Relaxed surfaces of Co4Ge3SbMg3Zn (P4/nmm)

Miller indices refer to the conventional cell with roughly a = 3.9 Å, c = 24.1 Å. A slab's termination, or an adsorbate's site, needn't be the most stable one. Unless it was free, the lattice is the bulk crystal's, which may come from another functional.

A (001) slab (16 Co, 12 Ge, 12 Mg, 4 Sb and 4 Zn atoms), relaxed in r2SCAN:
48
Lattice="5.5669 0 0 0 5.6977 0 0 0 35.4481" pbc="T T F"
Sb 2.783 1.424 6.998
Sb 0 4.273 6.998
Zn 0 1.424 7.343
Zn 2.783 4.273 7.343
Co 1.392 0 8.753
Co 4.175 0 8.753
Co 1.392 2.849 8.753
Co 4.175 2.849 8.753
Ge 0 1.424 10.151
Ge 2.783 4.273 10.151
Mg 2.783 1.424 10.613
Mg 0 4.273 10.613
Mg 0 1.424 12.888
Mg 2.783 4.273 12.888
Ge 2.783 1.424 13.456
Ge 0 4.273 13.456
Co 1.392 0 14.76
Co 4.175 0 14.76
Co 1.392 2.849 14.76
Co 4.175 2.849 14.76
Ge 0 1.424 16.063
Ge 2.783 4.273 16.063
Mg 2.783 1.424 16.615
Mg 0 4.273 16.615
Mg 0 1.424 18.833
Mg 2.783 4.273 18.833
Ge 2.783 1.424 19.385
Ge 0 4.273 19.385
Co 1.392 0 20.688
Co 4.175 0 20.688
Co 1.392 2.849 20.688
Co 4.175 2.849 20.688
Ge 0 1.424 21.992
Ge 2.783 4.273 21.992
Mg 2.783 1.424 22.56
Mg 0 4.273 22.56
Mg 0 1.424 24.835
Mg 2.783 4.273 24.835
Ge 2.783 1.424 25.297
Ge 0 4.273 25.297
Co 1.392 0 26.695
Co 4.175 0 26.695
Co 1.392 2.849 26.695
Co 4.175 2.849 26.695
Zn 2.783 1.424 28.105
Zn 0 4.273 28.105
Sb 0 1.424 28.45
Sb 2.783 4.273 28.45

A (001) slab with C added as an adsorbate (1 C, 32 Co, 24 Ge, 24 Mg, 8 Sb and 8 Zn atoms), relaxed in r2SCAN with the first 48 atoms held:
97
Lattice="5.5669 5.6977 0 -5.5669 5.6977 0 0 0 35.4481" pbc="T T F"
Sb 0 4.273 5.748
Sb -2.783 7.122 5.748
Sb 2.783 7.122 5.748
Sb 0 9.971 5.748
Zn 0 1.424 6.093
Zn -2.783 4.273 6.093
Zn 2.783 4.273 6.093
Zn 0 7.122 6.093
Co -1.392 2.849 7.503
Co 1.392 2.849 7.503
Co -4.175 5.698 7.503
Co -1.392 5.698 7.503
Co 1.392 5.698 7.503
Co 4.175 5.698 7.503
Co -1.392 8.546 7.503
Co 1.392 8.546 7.503
Ge 0 1.424 8.901
Ge -2.783 4.273 8.901
Ge 2.783 4.273 8.901
Ge 0 7.122 8.901
Mg 0 4.273 9.363
Mg -2.783 7.122 9.363
Mg 2.783 7.122 9.363
Mg 0 9.971 9.363
Mg 0 1.424 11.638
Mg -2.783 4.273 11.638
Mg 2.783 4.273 11.638
Mg 0 7.122 11.638
Ge 0 4.273 12.206
Ge -2.783 7.122 12.206
Ge 2.783 7.122 12.206
Ge 0 9.971 12.206
Co -1.392 2.849 13.51
Co 1.392 2.849 13.51
Co -4.175 5.698 13.51
Co -1.392 5.698 13.51
Co 1.392 5.698 13.51
Co 4.175 5.698 13.51
Co -1.392 8.546 13.51
Co 1.392 8.546 13.51
Ge 0 1.424 14.813
Ge -2.783 4.273 14.813
Ge 2.783 4.273 14.813
Ge 0 7.122 14.813
Mg 0 4.273 15.365
Mg -2.783 7.122 15.365
Mg 2.783 7.122 15.365
Mg 0 9.971 15.365
Mg 0.004 1.422 17.584
Mg -2.787 4.278 17.584
Mg 2.788 4.271 17.584
Mg -0.003 7.126 17.584
Ge 0 4.273 18.137
Ge -2.784 7.122 18.139
Ge 2.785 7.125 18.137
Ge 0.002 9.974 18.139
Co -1.391 2.851 19.444
Co 1.388 2.852 19.44
Co -1.391 5.693 19.44
Co 1.393 5.7 19.434
Co 4.176 5.706 19.44
Co -1.391 8.548 19.439
Co 1.397 8.547 19.44
Co -4.174 5.7 19.452
Ge -0.002 1.43 20.749
Ge -2.78 4.271 20.749
Ge 2.784 4.277 20.735
Ge 0.001 7.121 20.735
Mg 0.008 4.281 21.335
Mg -2.781 7.128 21.299
Mg 2.776 7.116 21.335
Mg -0.002 9.967 21.299
Mg -0.041 1.48 23.575
Mg -2.748 4.209 23.575
Mg 2.754 4.297 23.586
Mg 0.023 7.089 23.586
Ge -2.763 7.148 24.022
Ge -0.028 9.934 24.022
Ge 0.005 4.28 24.096
Ge 2.771 7.104 24.095
Co -4.179 5.692 25.191
Co -1.396 8.541 25.41
Co -1.396 2.842 25.523
Co 1.401 2.875 25.468
Co -1.393 5.699 25.452
Co 4.169 5.686 25.451
Co 1.375 8.509 25.466
Co 1.388 5.692 25.57
Zn -2.765 7.144 26.843
Zn -0.027 9.937 26.841
Sb 0.123 1.285 27.124
Zn -0.007 4.266 27.055
Sb -2.914 4.401 27.124
Zn 2.782 7.117 27.057
Sb 2.797 4.269 27.233
Sb -0.021 7.116 27.232
C -1.396 2.843 27.599

A (001) slab with CH3 added as an adsorbate (1 C, 32 Co, 24 Ge, 3 H, 24 Mg, 8 Sb and 8 Zn atoms), relaxed in r2SCAN with the first 48 atoms held:
100
Lattice="5.5669 5.6977 0 -5.5669 5.6977 0 0 0 35.4481" pbc="T T F"
Sb 0 4.273 5.748
Sb -2.783 7.122 5.748
Sb 2.783 7.122 5.748
Sb 0 9.971 5.748
Zn 0 1.424 6.093
Zn -2.783 4.273 6.093
Zn 2.783 4.273 6.093
Zn 0 7.122 6.093
Co -1.392 2.849 7.503
Co 1.392 2.849 7.503
Co -4.175 5.698 7.503
Co -1.392 5.698 7.503
Co 1.392 5.698 7.503
Co 4.175 5.698 7.503
Co -1.392 8.546 7.503
Co 1.392 8.546 7.503
Ge 0 1.424 8.901
Ge -2.783 4.273 8.901
Ge 2.783 4.273 8.901
Ge 0 7.122 8.901
Mg 0 4.273 9.363
Mg -2.783 7.122 9.363
Mg 2.783 7.122 9.363
Mg 0 9.971 9.363
Mg 0 1.424 11.638
Mg -2.783 4.273 11.638
Mg 2.783 4.273 11.638
Mg 0 7.122 11.638
Ge 0 4.273 12.206
Ge -2.783 7.122 12.206
Ge 2.783 7.122 12.206
Ge 0 9.971 12.206
Co -1.392 2.849 13.51
Co 1.392 2.849 13.51
Co -4.175 5.698 13.51
Co -1.392 5.698 13.51
Co 1.392 5.698 13.51
Co 4.175 5.698 13.51
Co -1.392 8.546 13.51
Co 1.392 8.546 13.51
Ge 0 1.424 14.813
Ge -2.783 4.273 14.813
Ge 2.783 4.273 14.813
Ge 0 7.122 14.813
Mg 0 4.273 15.365
Mg -2.783 7.122 15.365
Mg 2.783 7.122 15.365
Mg 0 9.971 15.365
Mg 0.003 1.423 17.585
Mg -2.784 4.275 17.586
Mg 2.79 4.275 17.586
Mg 0.003 7.127 17.585
Ge 0.004 4.275 18.14
Ge -2.78 7.124 18.136
Ge 2.787 7.124 18.136
Ge 0.003 9.973 18.14
Co -1.388 2.851 19.442
Co 1.395 2.851 19.442
Co -4.17 5.703 19.445
Co -1.388 5.7 19.441
Co 1.396 5.7 19.441
Co 4.177 5.703 19.445
Co -1.389 8.546 19.445
Co 1.397 8.546 19.445
Ge 0.004 1.43 20.75
Ge -2.778 4.275 20.747
Ge 2.785 4.275 20.747
Ge 0.004 7.12 20.748
Mg 0.003 4.276 21.323
Mg -2.78 7.124 21.313
Mg 2.786 7.124 21.313
Mg 0.003 9.973 21.285
Mg 0.001 1.476 23.58
Mg -2.746 4.273 23.572
Mg 2.748 4.273 23.572
Mg 0.001 7.07 23.578
Ge 0 9.97 24
Ge 0 4.274 24.089
Ge -2.782 7.121 24.077
Ge 2.783 7.121 24.077
Co -4.186 5.688 25.364
Co 4.188 5.688 25.364
Co -1.377 8.553 25.366
Co 1.378 8.554 25.366
Co -1.365 2.892 25.502
Co 1.366 2.891 25.5
Co -1.362 5.656 25.509
Co 1.363 5.656 25.507
Zn -2.783 7.124 26.823
Zn 2.784 7.124 26.823
Zn 0 9.971 26.855
Sb 0.001 1.387 27.135
Sb -2.84 4.275 27.137
Sb 2.84 4.275 27.136
Sb 0.001 7.161 27.145
Zn 0 4.273 27.345
C 0.009 4.178 29.344
H 0.878 3.623 29.698
H -0.886 3.676 29.711
H 0.042 5.176 29.781

A (001) slab (32 Co, 24 Ge, 24 Mg, 8 Sb and 8 Zn atoms), relaxed in r2SCAN with the first 48 atoms held:
96
Lattice="5.5669 5.6977 0 -5.5669 5.6977 0 0 0 35.4481" pbc="T T F"
Sb 0 4.273 5.748
Sb -2.783 7.122 5.748
Sb 2.783 7.122 5.748
Sb 0 9.971 5.748
Zn 0 1.424 6.093
Zn -2.783 4.273 6.093
Zn 2.783 4.273 6.093
Zn 0 7.122 6.093
Co -1.392 2.849 7.503
Co 1.392 2.849 7.503
Co -4.175 5.698 7.503
Co -1.392 5.698 7.503
Co 1.392 5.698 7.503
Co 4.175 5.698 7.503
Co -1.392 8.546 7.503
Co 1.392 8.546 7.503
Ge 0 1.424 8.901
Ge -2.783 4.273 8.901
Ge 2.783 4.273 8.901
Ge 0 7.122 8.901
Mg 0 4.273 9.363
Mg -2.783 7.122 9.363
Mg 2.783 7.122 9.363
Mg 0 9.971 9.363
Mg 0 1.424 11.638
Mg -2.783 4.273 11.638
Mg 2.783 4.273 11.638
Mg 0 7.122 11.638
Ge 0 4.273 12.206
Ge -2.783 7.122 12.206
Ge 2.783 7.122 12.206
Ge 0 9.971 12.206
Co -1.392 2.849 13.51
Co 1.392 2.849 13.51
Co -4.175 5.698 13.51
Co -1.392 5.698 13.51
Co 1.392 5.698 13.51
Co 4.175 5.698 13.51
Co -1.392 8.546 13.51
Co 1.392 8.546 13.51
Ge 0 1.424 14.813
Ge -2.783 4.273 14.813
Ge 2.783 4.273 14.813
Ge 0 7.122 14.813
Mg 0 4.273 15.365
Mg -2.783 7.122 15.365
Mg 2.783 7.122 15.365
Mg 0 9.971 15.365
Mg -0.009 1.415 17.588
Mg -2.793 4.265 17.588
Mg 2.775 4.265 17.588
Mg -0.009 7.115 17.588
Ge -0.009 4.264 18.139
Ge -2.793 7.113 18.139
Ge 2.774 7.113 18.139
Ge -0.009 9.962 18.14
Co -1.401 2.84 19.444
Co 1.382 2.84 19.444
Co -4.184 5.689 19.446
Co -1.401 5.688 19.444
Co 1.382 5.688 19.444
Co 4.165 5.689 19.446
Co -1.402 8.537 19.446
Co 1.382 8.537 19.446
Ge -0.01 1.415 20.749
Ge -2.792 4.264 20.749
Ge 2.773 4.264 20.749
Ge -0.01 7.113 20.748
Mg -0.01 4.264 21.321
Mg -2.793 7.113 21.32
Mg 2.774 7.113 21.32
Mg -0.01 9.962 21.319
Mg -0.007 1.421 23.595
Mg -2.788 4.267 23.596
Mg 2.775 4.267 23.596
Mg -0.007 7.112 23.595
Ge -0.006 4.267 24.059
Ge -2.789 7.116 24.058
Ge 2.778 7.116 24.058
Ge -0.006 9.964 24.055
Co -1.396 2.844 25.456
Co 1.384 2.843 25.456
Co -4.183 5.692 25.45
Co -1.396 5.69 25.457
Co 1.384 5.691 25.457
Co 4.17 5.692 25.45
Co -1.397 8.54 25.45
Co 1.384 8.539 25.45
Zn -0.006 4.267 26.868
Zn -2.79 7.116 26.864
Zn 2.778 7.116 26.864
Zn -0.006 9.964 26.863
Sb -0.006 1.417 27.211
Sb -2.792 4.267 27.207
Sb 2.78 4.267 27.207
Sb -0.006 7.117 27.211
